Relaxed structures from a DFT study of the hcp Ru(0001) / 12.3 C atoms per nm² / hcp Ru(0001) junction

They can include metastable forms and reference structures, such as a clean host or a free molecule. Learned potentials proposed many of the starting structures, and made any amorphous part.

The stack (C7Ru90), relaxed in r2SCAN under constraints:
97
Lattice="8.1127 0 0 -4.0563 7.0258 0 0 0 33" pbc="T T F"
Ru 0 1.561 6.5
Ru 2.704 1.561 6.5
Ru 5.408 1.561 6.5
Ru -1.352 3.903 6.5
Ru 1.352 3.903 6.5
Ru 4.056 3.903 6.5
Ru -2.704 6.245 6.5
Ru 0 6.245 6.5
Ru 2.704 6.245 6.5
Ru 0 0 8.631
Ru 2.704 0 8.631
Ru 5.408 0 8.631
Ru -1.352 2.342 8.631
Ru 1.352 2.342 8.631
Ru 4.056 2.342 8.631
Ru -2.704 4.684 8.631
Ru 0 4.684 8.631
Ru 2.704 4.684 8.631
Ru 0 1.56 10.738
Ru -1.353 3.903 10.747
Ru 1.353 3.903 10.747
Ru -2.705 6.246 10.737
Ru 0 6.246 10.747
Ru 2.705 6.246 10.737
Ru 2.703 1.561 10.751
Ru 5.41 1.561 10.751
Ru 4.056 3.904 10.752
Ru 0 0.001 12.917
Ru -1.35 2.342 12.875
Ru 1.35 2.342 12.875
Ru 4.056 2.342 12.912
Ru -2.703 4.686 12.875
Ru 0 4.684 12.905
Ru 2.703 4.686 12.875
Ru -1.353 7.024 12.875
Ru 1.353 7.024 12.875
Ru 0 1.531 15.036
Ru 2.717 1.568 15.033
Ru 5.395 1.568 15.033
Ru 4.056 3.889 15.032
Ru -2.731 6.26 15.036
Ru 2.731 6.26 15.036
Ru -1.366 3.895 15.051
Ru 1.365 3.895 15.051
Ru 0 6.26 15.051
C 2.664 0.035 16.414
C 5.448 0.035 16.414
C 1.363 2.289 16.414
C 6.749 2.289 16.414
C 0 4.683 16.414
C 2.755 4.701 16.414
C 5.357 4.701 16.414
Ru 0 1.531 17.791
Ru 2.717 1.568 17.795
Ru 5.395 1.568 17.795
Ru -1.366 3.895 17.777
Ru 1.365 3.895 17.777
Ru 4.056 3.889 17.795
Ru -2.732 6.26 17.791
Ru 0 6.26 17.777
Ru 2.731 6.26 17.791
Ru 0 0.001 19.911
Ru 4.056 2.342 19.915
Ru 0 4.684 19.922
Ru -1.351 2.342 19.952
Ru 1.35 2.342 19.952
Ru -2.703 4.686 19.952
Ru 2.702 4.686 19.952
Ru -1.354 7.024 19.952
Ru 1.353 7.024 19.952
Ru 0 1.56 22.09
Ru 2.702 1.561 22.076
Ru 5.409 1.561 22.076
Ru -1.353 3.903 22.08
Ru 1.352 3.903 22.08
Ru 4.056 3.904 22.075
Ru -2.706 6.246 22.091
Ru 0 6.246 22.08
Ru 2.705 6.246 22.091
Ru 0 0 24.196
Ru 2.704 0 24.196
Ru 5.408 0 24.196
Ru -1.353 2.342 24.196
Ru 1.352 2.342 24.196
Ru 4.056 2.342 24.196
Ru -2.705 4.684 24.196
Ru 0 4.684 24.196
Ru 2.704 4.684 24.196
Ru 0 1.561 26.327
Ru 2.704 1.561 26.327
Ru 5.408 1.561 26.327
Ru -1.353 3.903 26.327
Ru 1.352 3.903 26.327
Ru 4.056 3.903 26.327
Ru -2.705 6.245 26.327
Ru 0 6.245 26.327
Ru 2.704 6.245 26.327

The stack (C7Ru90), relaxed in r2SCAN under constraints:
97
Lattice="8.1127 0 0 -4.0563 7.0258 0 0 0 33" pbc="T T F"
Ru 0 1.561 6.5
Ru 2.704 1.561 6.5
Ru 5.408 1.561 6.5
Ru -1.352 3.903 6.5
Ru 1.352 3.903 6.5
Ru 4.056 3.903 6.5
Ru -2.704 6.245 6.5
Ru 0 6.245 6.5
Ru 2.704 6.245 6.5
Ru 0 0 8.631
Ru 2.704 0 8.631
Ru 5.408 0 8.631
Ru -1.352 2.342 8.631
Ru 1.352 2.342 8.631
Ru 4.056 2.342 8.631
Ru -2.704 4.684 8.631
Ru 0 4.684 8.631
Ru 2.704 4.684 8.631
Ru -1.351 3.903 10.735
Ru 1.353 3.905 10.749
Ru 4.057 3.905 10.749
Ru -2.703 6.244 10.737
Ru 0.001 6.244 10.737
Ru 2.705 6.245 10.738
Ru 0 1.56 10.753
Ru 2.705 1.561 10.762
Ru 5.41 1.56 10.753
Ru -1.35 2.34 12.877
Ru 1.353 2.344 12.888
Ru 4.06 2.344 12.888
Ru -2.7 4.683 12.893
Ru 0 4.683 12.893
Ru 2.706 4.691 12.881
Ru -4.053 7.024 12.898
Ru -1.35 7.021 12.875
Ru 1.353 7.024 12.898
Ru -0.005 1.519 15.035
Ru 5.42 1.519 15.035
Ru 2.707 1.553 15.048
Ru -2.723 6.265 15.034
Ru 0.024 6.264 15.034
Ru 2.707 6.289 15.012
Ru -1.349 3.894 15.056
Ru 1.361 3.919 15.053
Ru 4.054 3.919 15.053
C 6.765 2.239 16.415
C 1.321 2.31 16.415
C 4.095 2.31 16.415
C -2.709 4.734 16.415
C 0.013 4.734 16.415
C 2.708 4.817 16.415
C -1.348 7.002 16.415
Ru -0.003 1.519 17.795
Ru 5.421 1.519 17.795
Ru 2.709 1.553 17.782
Ru -1.347 3.893 17.774
Ru 1.362 3.919 17.777
Ru 4.056 3.919 17.777
Ru -2.72 6.264 17.797
Ru 0.026 6.264 17.796
Ru 2.71 6.289 17.819
Ru 1.357 2.343 19.942
Ru 4.064 2.343 19.942
Ru -2.696 4.682 19.937
Ru 0.004 4.682 19.937
Ru 2.71 4.689 19.949
Ru -4.049 7.023 19.932
Ru 1.357 7.023 19.932
Ru -1.346 2.338 19.954
Ru -1.346 7.02 19.955
Ru 0.006 1.558 22.077
Ru 2.711 1.559 22.068
Ru 5.416 1.558 22.077
Ru -1.345 3.901 22.095
Ru 1.359 3.903 22.082
Ru 4.063 3.903 22.082
Ru -2.697 6.242 22.093
Ru 0.007 6.242 22.093
Ru 2.711 6.244 22.092
Ru -1.344 2.34 24.199
Ru 1.36 2.34 24.199
Ru 4.064 2.34 24.199
Ru -2.697 4.681 24.199
Ru 0.008 4.681 24.199
Ru 2.712 4.681 24.199
Ru -4.049 7.023 24.199
Ru -1.344 7.023 24.199
Ru 1.36 7.023 24.199
Ru 0.008 1.559 26.33
Ru 2.712 1.559 26.33
Ru 5.416 1.559 26.33
Ru -1.344 3.901 26.33
Ru 1.36 3.901 26.33
Ru 4.064 3.901 26.33
Ru -2.697 6.243 26.33
Ru 0.008 6.243 26.33
Ru 2.712 6.243 26.33

The stack (C7Ru90), relaxed in r2SCAN under constraints:
97
Lattice="8.1127 0 0 -4.0563 7.0258 0 0 0 33" pbc="T T F"
Ru 0 1.561 6.5
Ru 2.704 1.561 6.5
Ru 5.408 1.561 6.5
Ru -1.352 3.903 6.5
Ru 1.352 3.903 6.5
Ru 4.056 3.903 6.5
Ru -2.704 6.245 6.5
Ru 0 6.245 6.5
Ru 2.704 6.245 6.5
Ru 0 0 8.631
Ru 2.704 0 8.631
Ru 5.408 0 8.631
Ru -1.352 2.342 8.631
Ru 1.352 2.342 8.631
Ru 4.056 2.342 8.631
Ru -2.704 4.684 8.631
Ru 0 4.684 8.631
Ru 2.704 4.684 8.631
Ru 0.001 1.564 10.733
Ru 2.701 1.563 10.75
Ru 5.413 1.563 10.75
Ru -1.349 3.901 10.733
Ru 1.35 3.901 10.733
Ru 4.057 3.905 10.758
Ru -2.705 6.243 10.758
Ru 0.001 6.241 10.75
Ru 2.707 6.243 10.758
Ru 0.002 0.007 12.9
Ru 2.716 0.005 12.865
Ru 5.4 0.005 12.866
Ru 1.357 2.34 12.891
Ru 4.058 2.33 12.865
Ru 6.759 2.34 12.891
Ru -2.696 4.68 12.9
Ru 0.002 4.686 12.891
Ru 2.7 4.68 12.9
Ru 0.003 1.55 15.042
Ru -1.359 3.908 15.043
Ru 1.364 3.907 15.043
Ru 4.059 3.943 15.035
Ru -2.738 6.224 15.036
Ru 2.743 6.224 15.036
Ru 2.7 1.563 15.059
Ru 5.418 1.564 15.059
Ru 0.003 6.236 15.059
C -1.325 2.354 16.424
C 1.332 2.354 16.424
C 4.06 2.41 16.424
C 0.004 4.654 16.424
C 4.06 5.461 16.424
C -1.409 6.989 16.424
C 1.416 6.989 16.424
Ru 0.004 1.549 17.806
Ru 2.702 1.563 17.789
Ru 5.42 1.563 17.789
Ru -1.357 3.907 17.806
Ru 1.366 3.907 17.806
Ru 4.061 3.942 17.813
Ru -2.736 6.223 17.813
Ru 0.005 6.236 17.789
Ru 2.745 6.223 17.813
Ru 0.006 0.005 19.948
Ru -2.692 4.678 19.948
Ru 2.704 4.678 19.948
Ru 2.72 0.003 19.982
Ru 5.404 0.003 19.983
Ru -1.349 2.339 19.957
Ru 1.361 2.339 19.957
Ru 4.062 2.328 19.983
Ru 0.006 4.685 19.957
Ru 0.007 1.562 22.116
Ru 2.707 1.561 22.098
Ru 5.419 1.561 22.098
Ru -1.343 3.898 22.115
Ru 1.356 3.898 22.115
Ru 4.063 3.903 22.09
Ru -2.7 6.241 22.09
Ru 0.007 6.239 22.098
Ru 2.713 6.241 22.09
Ru -1.345 2.339 24.217
Ru 1.36 2.339 24.217
Ru 4.064 2.339 24.217
Ru -2.697 4.681 24.217
Ru 0.007 4.681 24.217
Ru 2.712 4.681 24.217
Ru -4.049 7.023 24.217
Ru -1.345 7.023 24.217
Ru 1.36 7.023 24.217
Ru 0.007 1.558 26.348
Ru 2.712 1.558 26.348
Ru 5.416 1.558 26.348
Ru -1.345 3.9 26.348
Ru 1.36 3.9 26.348
Ru 4.064 3.9 26.348
Ru -2.697 6.242 26.348
Ru 0.007 6.242 26.348
Ru 2.712 6.242 26.348

The stack (C7Ru90), relaxed in r2SCAN under constraints:
97
Lattice="8.1127 0 0 -4.0563 7.0258 0 0 0 33" pbc="T T F"
Ru 0 1.561 6.5
Ru 2.704 1.561 6.5
Ru 5.408 1.561 6.5
Ru -1.352 3.903 6.5
Ru 1.352 3.903 6.5
Ru 4.056 3.903 6.5
Ru -2.704 6.245 6.5
Ru 0 6.245 6.5
Ru 2.704 6.245 6.5
Ru 0 0 8.631
Ru 2.704 0 8.631
Ru 5.408 0 8.631
Ru -1.352 2.342 8.631
Ru 1.352 2.342 8.631
Ru 4.056 2.342 8.631
Ru -2.704 4.684 8.631
Ru 0 4.684 8.631
Ru 2.704 4.684 8.631
Ru -0.002 1.562 10.738
Ru 5.41 1.562 10.738
Ru -1.352 3.901 10.737
Ru 1.355 3.905 10.746
Ru 4.053 3.905 10.746
Ru 2.704 6.242 10.746
Ru 2.704 1.566 10.76
Ru -2.708 6.243 10.761
Ru 0.004 6.243 10.761
Ru -1.353 2.343 12.828
Ru 0 0.012 12.888
Ru 2.704 0 12.854
Ru 5.408 0.012 12.888
Ru 1.342 2.337 12.888
Ru 4.066 2.337 12.888
Ru -2.695 4.678 12.888
Ru -0.01 4.678 12.888
Ru 2.704 4.685 12.9
Ru 0.025 1.546 15.039
Ru 5.382 1.546 15.039
Ru -1.353 3.933 15.04
Ru 1.378 3.918 15.05
Ru 4.029 3.918 15.05
Ru 2.704 1.574 15.074
Ru -2.72 6.236 15.075
Ru 0.014 6.236 15.075
Ru 2.704 6.215 15.05
C -1.353 2.342 16.313
C 1.287 0.817 16.498
C 4.12 0.817 16.498
C 2.704 3.149 16.502
C -1.353 5.39 16.5
C 1.374 5.45 16.503
C 4.033 5.45 16.503
Ru -0.048 1.589 17.822
Ru 2.703 1.569 17.818
Ru 5.455 1.589 17.822
Ru -1.353 3.849 17.825
Ru 1.339 3.896 17.838
Ru 4.067 3.896 17.838
Ru -2.712 6.242 17.82
Ru 0.006 6.242 17.82
Ru 2.703 6.26 17.838
Ru 1.357 0.778 20.008
Ru 4.05 0.778 20.008
Ru 6.76 0.777 19.971
Ru 0.002 3.124 19.971
Ru 2.703 3.121 19.993
Ru 5.405 3.124 19.971
Ru -1.353 5.47 20.008
Ru 1.35 5.465 19.992
Ru 4.056 5.465 19.992
Ru -0.004 1.563 22.121
Ru 2.703 1.563 22.128
Ru 5.411 1.563 22.121
Ru -1.353 3.9 22.122
Ru -2.708 6.244 22.128
Ru 0.001 6.244 22.128
Ru 1.352 3.904 22.151
Ru 4.054 3.904 22.151
Ru 2.703 6.244 22.151
Ru 1.351 0.781 24.246
Ru 4.055 0.781 24.246
Ru 6.759 0.781 24.246
Ru -0.001 3.122 24.246
Ru 2.703 3.122 24.246
Ru 5.407 3.122 24.246
Ru -1.353 5.464 24.246
Ru 1.351 5.464 24.246
Ru 4.055 5.464 24.246
Ru -0.001 1.561 26.377
Ru 2.703 1.561 26.377
Ru 5.407 1.561 26.377
Ru -1.353 3.903 26.377
Ru 1.351 3.903 26.377
Ru 4.055 3.903 26.377
Ru -2.705 6.245 26.377
Ru -0.001 6.245 26.377
Ru 2.703 6.245 26.377

The stack (C7Ru90), relaxed in r2SCAN under constraints:
97
Lattice="8.1127 0 0 -4.0563 7.0258 0 0 0 33" pbc="T T F"
Ru 0 1.561 6.5
Ru 2.704 1.561 6.5
Ru 5.408 1.561 6.5
Ru -1.352 3.903 6.5
Ru 1.352 3.903 6.5
Ru 4.056 3.903 6.5
Ru -2.704 6.245 6.5
Ru 0 6.245 6.5
Ru 2.704 6.245 6.5
Ru 0 0 8.631
Ru 2.704 0 8.631
Ru 5.408 0 8.631
Ru -1.352 2.342 8.631
Ru 1.352 2.342 8.631
Ru 4.056 2.342 8.631
Ru -2.704 4.684 8.631
Ru 0 4.684 8.631
Ru 2.704 4.684 8.631
Ru 0 1.559 10.727
Ru 5.411 1.559 10.727
Ru -1.351 3.901 10.75
Ru -2.705 6.246 10.75
Ru 0.003 6.246 10.749
Ru 2.705 6.246 10.726
Ru 2.705 1.564 10.755
Ru 1.356 3.901 10.756
Ru 4.054 3.901 10.756
Ru -1.35 2.342 12.886
Ru 1.352 2.339 12.906
Ru 4.062 2.339 12.907
Ru -2.696 4.685 12.87
Ru -0.003 4.685 12.87
Ru 2.707 4.686 12.906
Ru -4.053 7.024 12.886
Ru -1.35 7.019 12.871
Ru 1.354 7.024 12.886
Ru 0.015 1.567 15.041
Ru 5.4 1.567 15.041
Ru 2.708 6.229 15.041
Ru 2.708 1.614 15.053
Ru -1.348 3.894 15.062
Ru 1.403 3.874 15.056
Ru 4.013 3.874 15.056
Ru -2.707 6.247 15.06
Ru 0.01 6.247 15.06
C 5.436 0.013 16.377
C 8.094 0.013 16.377
C 2.709 0.074 16.38
C 6.765 2.314 16.377
C 0.069 4.646 16.382
C 5.349 4.646 16.381
C 2.709 3.121 16.565
Ru -0.021 1.546 17.83
Ru 2.71 1.531 17.839
Ru 5.441 1.545 17.83
Ru -1.347 3.889 17.807
Ru 1.333 3.918 17.84
Ru 4.087 3.917 17.84
Ru -2.714 6.253 17.805
Ru 0.02 6.253 17.805
Ru 2.71 6.275 17.829
Ru 1.369 0.786 19.992
Ru 4.053 0.786 19.992
Ru 6.767 0.779 19.98
Ru 0.017 3.127 19.992
Ru 5.405 3.127 19.992
Ru -1.346 5.463 20.027
Ru 1.359 5.452 19.992
Ru 4.063 5.452 19.992
Ru 2.711 3.121 20.052
Ru 0.004 1.559 22.135
Ru 2.711 1.563 22.144
Ru 5.418 1.559 22.135
Ru -1.345 3.898 22.12
Ru 1.361 3.902 22.144
Ru 4.061 3.902 22.144
Ru -2.701 6.247 22.12
Ru 0.011 6.247 22.12
Ru 2.711 6.248 22.135
Ru 1.36 0.78 24.251
Ru 4.064 0.78 24.251
Ru 6.768 0.78 24.251
Ru 0.008 3.122 24.251
Ru 2.712 3.122 24.251
Ru 5.416 3.122 24.251
Ru -1.345 5.464 24.251
Ru 1.36 5.464 24.251
Ru 4.064 5.464 24.251
Ru 0.008 1.561 26.382
Ru 2.712 1.561 26.382
Ru 5.416 1.561 26.382
Ru -1.345 3.903 26.382
Ru 1.36 3.903 26.382
Ru 4.064 3.903 26.382
Ru -2.697 6.245 26.382
Ru 0.008 6.245 26.382
Ru 2.712 6.245 26.382

The stack (C7Ru90), relaxed in r2SCAN under constraints:
97
Lattice="8.1127 0 0 -4.0563 7.0258 0 0 0 33" pbc="T T F"
Ru 0 1.561 6.5
Ru 2.704 1.561 6.5
Ru 5.408 1.561 6.5
Ru -1.352 3.903 6.5
Ru 1.352 3.903 6.5
Ru 4.056 3.903 6.5
Ru -2.704 6.245 6.5
Ru 0 6.245 6.5
Ru 2.704 6.245 6.5
Ru 0 0 8.631
Ru 2.704 0 8.631
Ru 5.408 0 8.631
Ru -1.352 2.342 8.631
Ru 1.352 2.342 8.631
Ru 4.056 2.342 8.631
Ru -2.704 4.684 8.631
Ru 0 4.684 8.631
Ru 2.704 4.684 8.631
Ru 0 1.559 10.734
Ru 2.705 1.559 10.734
Ru 5.407 1.559 10.734
Ru -1.352 3.901 10.727
Ru 1.352 3.901 10.727
Ru 4.056 3.899 10.735
Ru -2.704 6.242 10.734
Ru 0 6.242 10.727
Ru 2.704 6.242 10.734
Ru 0 0 12.919
Ru -1.347 2.341 12.896
Ru 1.346 2.341 12.896
Ru 4.056 2.343 12.934
Ru -2.701 4.689 12.896
Ru 0 4.684 12.942
Ru 2.701 4.689 12.896
Ru -1.357 7.021 12.897
Ru 1.356 7.021 12.897
Ru 1.363 0.787 15.095
Ru 4.056 0.797 15.082
Ru 6.749 0.787 15.095
Ru 2.719 3.115 15.082
Ru 5.393 3.115 15.081
Ru 0 3.156 15.088
Ru -1.324 5.448 15.087
Ru 1.323 5.448 15.087
Ru 4.056 5.452 15.096
C -1.363 2.394 16.446
C 1.362 2.394 16.447
C -2.665 4.649 16.447
C 2.664 4.649 16.447
C -1.302 7.008 16.447
C 1.301 7.008 16.446
C 0 -0.001 16.45
Ru 1.365 0.788 17.827
Ru 4.056 0.793 17.845
Ru 6.747 0.788 17.827
Ru 2.716 3.115 17.845
Ru 5.396 3.115 17.845
Ru 0 3.151 17.843
Ru -1.327 5.449 17.843
Ru 1.326 5.449 17.843
Ru 4.056 5.449 17.827
Ru -1.35 2.342 19.997
Ru 1.349 2.342 19.997
Ru 4.056 2.341 19.962
Ru -2.703 4.684 19.997
Ru 0 4.682 19.959
Ru 2.702 4.684 19.997
Ru -1.353 7.022 19.997
Ru 1.352 7.022 19.997
Ru 4.056 7.025 19.968
Ru 1.352 0.78 22.124
Ru 4.056 0.779 22.12
Ru 6.759 0.78 22.124
Ru -0.001 3.122 22.134
Ru 2.702 3.122 22.12
Ru 5.409 3.122 22.12
Ru -1.352 5.463 22.135
Ru 1.351 5.463 22.135
Ru 4.056 5.463 22.124
Ru 1.351 2.341 24.242
Ru 4.056 2.341 24.242
Ru 6.76 2.341 24.242
Ru -0.001 4.683 24.242
Ru 2.703 4.683 24.242
Ru 5.408 4.683 24.242
Ru -1.353 7.025 24.242
Ru 1.351 7.025 24.242
Ru 4.056 7.025 24.242
Ru 1.351 0.78 26.373
Ru 4.056 0.78 26.373
Ru 6.76 0.78 26.373
Ru -0.001 3.122 26.373
Ru 2.703 3.122 26.373
Ru 5.408 3.122 26.373
Ru -1.353 5.464 26.373
Ru 1.351 5.464 26.373
Ru 4.056 5.464 26.373

The stack (C7Ru90), relaxed in r2SCAN under constraints:
97
Lattice="8.1127 0 0 -4.0563 7.0258 0 0 0 33" pbc="T T F"
Ru 0 1.561 6.5
Ru 2.704 1.561 6.5
Ru 5.408 1.561 6.5
Ru -1.352 3.903 6.5
Ru 1.352 3.903 6.5
Ru 4.056 3.903 6.5
Ru -2.704 6.245 6.5
Ru 0 6.245 6.5
Ru 2.704 6.245 6.5
Ru 0 0 8.631
Ru 2.704 0 8.631
Ru 5.408 0 8.631
Ru -1.352 2.342 8.631
Ru 1.352 2.342 8.631
Ru 4.056 2.342 8.631
Ru -2.704 4.684 8.631
Ru 0 4.684 8.631
Ru 2.704 4.684 8.631
Ru 0.001 1.559 10.733
Ru 2.705 1.559 10.725
Ru 5.409 1.559 10.733
Ru -1.351 3.9 10.727
Ru 1.353 3.899 10.727
Ru 4.058 3.899 10.727
Ru -2.703 6.242 10.736
Ru 0.001 6.242 10.736
Ru 2.705 6.241 10.738
Ru -1.35 2.354 12.895
Ru 1.354 2.352 12.922
Ru 4.06 2.352 12.922
Ru -2.695 4.688 12.914
Ru -0.004 4.688 12.914
Ru 2.707 4.679 12.902
Ru -4.05 7.022 12.899
Ru -1.35 7.017 12.896
Ru 1.351 7.022 12.899
Ru 1.363 0.823 15.081
Ru 4.055 0.823 15.081
Ru 6.765 0.788 15.091
Ru 0.026 3.104 15.083
Ru 2.708 3.073 15.062
Ru 5.39 3.104 15.083
Ru 1.36 5.449 15.097
Ru 4.057 5.449 15.097
Ru -1.348 5.472 15.103
C 0.04 0.031 16.447
C 5.379 0.031 16.447
C 2.71 0.101 16.446
C -1.346 2.365 16.447
C 2.71 4.552 16.443
C 0.015 4.634 16.451
C 5.405 4.634 16.451
Ru 1.367 0.821 17.843
Ru 4.055 0.821 17.843
Ru 6.767 0.788 17.83
Ru 0.029 3.102 17.845
Ru 5.394 3.103 17.845
Ru 1.366 5.449 17.826
Ru 4.057 5.449 17.826
Ru -1.345 5.475 17.824
Ru 2.712 3.081 17.864
Ru 2.713 0.003 19.995
Ru -1.343 2.347 19.997
Ru 1.36 2.344 19.978
Ru 4.066 2.344 19.978
Ru -2.693 4.683 19.98
Ru 0.006 4.683 19.98
Ru 2.713 4.675 19.991
Ru -4.045 7.024 19.985
Ru 1.358 7.024 19.985
Ru 1.363 0.782 22.119
Ru 4.066 0.782 22.119
Ru 6.77 0.781 22.109
Ru 0.01 3.125 22.135
Ru 2.714 3.123 22.133
Ru 5.419 3.125 22.135
Ru -1.342 5.465 22.137
Ru 1.362 5.463 22.123
Ru 4.066 5.463 22.123
Ru 0.011 0.001 24.241
Ru 2.715 0.001 24.241
Ru 5.42 0.001 24.241
Ru -1.341 2.343 24.241
Ru 1.363 2.343 24.241
Ru 4.067 2.343 24.241
Ru -2.693 4.685 24.241
Ru 0.011 4.685 24.241
Ru 2.715 4.685 24.241
Ru 1.363 0.782 26.372
Ru 4.067 0.782 26.372
Ru 6.772 0.782 26.372
Ru 0.011 3.123 26.372
Ru 2.715 3.123 26.372
Ru 5.42 3.123 26.372
Ru -1.341 5.465 26.372
Ru 1.363 5.465 26.372
Ru 4.067 5.465 26.372

The stack (C7Ru90), relaxed in r2SCAN under constraints:
97
Lattice="8.1127 0 0 -4.0563 7.0258 0 0 0 33" pbc="T T F"
Ru 0 1.561 6.5
Ru 2.704 1.561 6.5
Ru 5.408 1.561 6.5
Ru -1.352 3.903 6.5
Ru 1.352 3.903 6.5
Ru 4.056 3.903 6.5
Ru -2.704 6.245 6.5
Ru 0 6.245 6.5
Ru 2.704 6.245 6.5
Ru 0 0 8.631
Ru 2.704 0 8.631
Ru 5.408 0 8.631
Ru -1.352 2.342 8.631
Ru 1.352 2.342 8.631
Ru 4.056 2.342 8.631
Ru -2.704 4.684 8.631
Ru 0 4.684 8.631
Ru 2.704 4.684 8.631
Ru 0.005 1.562 10.734
Ru 2.705 1.558 10.732
Ru 5.406 1.562 10.734
Ru -1.351 3.9 10.724
Ru 1.352 3.895 10.734
Ru 4.059 3.895 10.734
Ru -2.698 6.242 10.734
Ru -0.004 6.243 10.734
Ru 2.706 6.242 10.739
Ru -1.349 2.343 12.912
Ru 1.338 2.35 12.927
Ru 4.076 2.35 12.927
Ru -2.698 4.68 12.912
Ru -0.001 4.68 12.912
Ru 2.707 4.702 12.875
Ru -1.35 7.005 12.927
Ru 1.372 7.015 12.874
Ru 4.042 7.015 12.874
Ru 1.39 0.8 15.084
Ru 4.027 0.8 15.084
Ru 6.765 0.788 15.103
Ru 0.013 3.118 15.093
Ru 2.708 3.085 15.083
Ru 5.404 3.117 15.094
Ru -1.348 5.474 15.093
Ru 1.35 5.462 15.103
Ru 4.067 5.462 15.103
C 0.065 0.034 16.459
C 5.355 0.034 16.459
C 2.71 1.562 16.451
C -1.347 2.37 16.458
C 2.71 4.615 16.458
C -2.675 4.669 16.458
C -0.019 4.669 16.458
Ru 6.767 0.788 17.838
Ru 1.352 5.461 17.837
Ru 4.069 5.461 17.838
Ru 1.396 0.801 17.86
Ru 4.026 0.801 17.86
Ru 0.015 3.117 17.856
Ru 2.711 3.081 17.859
Ru 5.407 3.117 17.857
Ru -1.346 5.473 17.856
Ru -1.344 2.339 20.001
Ru 1.355 2.344 19.992
Ru 4.07 2.344 19.992
Ru -2.698 4.684 20.001
Ru 0.01 4.684 20
Ru 2.712 4.693 20.024
Ru -1.344 7.019 19.992
Ru 1.369 7.021 20.023
Ru 4.056 7.021 20.024
Ru 1.363 0.782 22.133
Ru 4.064 0.782 22.133
Ru 6.77 0.784 22.139
Ru 2.714 3.121 22.133
Ru 1.358 5.463 22.14
Ru 4.069 5.463 22.139
Ru 0.007 3.125 22.157
Ru 5.421 3.125 22.157
Ru -1.343 5.462 22.157
Ru 0.011 0.001 24.259
Ru 2.715 0.001 24.259
Ru 5.419 0.001 24.259
Ru -1.341 2.342 24.259
Ru 1.363 2.342 24.259
Ru 4.067 2.342 24.259
Ru -2.693 4.684 24.259
Ru 0.011 4.684 24.259
Ru 2.715 4.684 24.259
Ru 1.363 0.781 26.39
Ru 4.067 0.781 26.39
Ru 6.771 0.781 26.39
Ru 0.011 3.123 26.39
Ru 2.715 3.123 26.39
Ru 5.419 3.123 26.39
Ru -1.341 5.465 26.39
Ru 1.363 5.465 26.39
Ru 4.067 5.465 26.39

The stack (C7Ru90), relaxed in r2SCAN under constraints:
97
Lattice="8.1127 0 0 -4.0563 7.0258 0 0 0 33" pbc="T T F"
Ru 0 1.561 6.5
Ru 2.704 1.561 6.5
Ru 5.408 1.561 6.5
Ru -1.352 3.903 6.5
Ru 1.352 3.903 6.5
Ru 4.056 3.903 6.5
Ru -2.704 6.245 6.5
Ru 0 6.245 6.5
Ru 2.704 6.245 6.5
Ru 0 0 8.631
Ru 2.704 0 8.631
Ru 5.408 0 8.631
Ru -1.352 2.342 8.631
Ru 1.352 2.342 8.631
Ru 4.056 2.342 8.631
Ru -2.704 4.684 8.631
Ru 0 4.684 8.631
Ru 2.704 4.684 8.631
Ru -1.352 3.9 10.743
Ru -2.708 6.247 10.743
Ru 0.003 6.247 10.743
Ru -0.001 1.56 10.752
Ru 2.704 1.559 10.752
Ru 5.41 1.56 10.752
Ru 1.35 3.904 10.752
Ru 4.058 3.904 10.752
Ru 2.704 6.247 10.752
Ru -1.353 2.349 12.885
Ru 1.35 2.341 12.885
Ru 4.057 2.341 12.885
Ru -2.701 4.687 12.863
Ru -0.004 4.687 12.863
Ru 2.704 4.686 12.885
Ru -4.051 7.023 12.885
Ru -1.353 7.021 12.862
Ru 1.346 7.023 12.886
Ru 0.008 1.565 15.049
Ru 5.399 1.565 15.05
Ru -1.353 3.877 15.044
Ru 2.704 6.233 15.047
Ru -2.728 6.255 15.045
Ru 0.022 6.256 15.045
Ru 2.704 1.537 15.07
Ru 1.332 3.912 15.07
Ru 4.075 3.912 15.07
C 1.309 0.744 16.491
C 4.098 0.744 16.491
C -0.054 3.103 16.49
C 2.704 3.121 16.482
C 5.461 3.103 16.49
C 1.34 5.519 16.49
C 4.067 5.519 16.49
Ru -0.027 1.546 17.832
Ru 2.703 1.545 17.815
Ru 5.434 1.546 17.832
Ru -1.353 3.919 17.838
Ru 1.338 3.911 17.814
Ru 4.069 3.911 17.814
Ru -2.691 6.237 17.837
Ru -0.015 6.237 17.837
Ru 2.704 6.274 17.831
Ru 1.35 0.782 20.008
Ru 4.057 0.782 20.008
Ru 6.76 0.779 19.958
Ru 0.001 3.119 20.007
Ru 2.703 3.122 19.973
Ru 5.406 3.119 20.007
Ru -1.353 5.464 19.968
Ru 1.354 5.464 20.008
Ru 4.052 5.464 20.008
Ru -0.002 1.56 22.148
Ru 2.703 1.56 22.134
Ru 5.408 1.56 22.148
Ru -1.353 3.901 22.13
Ru 1.351 3.902 22.134
Ru 4.055 3.902 22.134
Ru -2.706 6.245 22.13
Ru 0 6.245 22.13
Ru 2.703 6.245 22.147
Ru 1.351 0.779 24.248
Ru 4.055 0.779 24.248
Ru 6.759 0.779 24.248
Ru -0.001 3.121 24.248
Ru 2.703 3.121 24.248
Ru 5.407 3.121 24.248
Ru -1.353 5.463 24.248
Ru 1.351 5.463 24.248
Ru 4.055 5.463 24.248
Ru -0.001 1.56 26.379
Ru 2.703 1.56 26.379
Ru 5.407 1.56 26.379
Ru -1.353 3.902 26.379
Ru 1.351 3.902 26.379
Ru 4.055 3.902 26.379
Ru -2.705 6.244 26.379
Ru -0.001 6.244 26.379
Ru 2.703 6.244 26.379
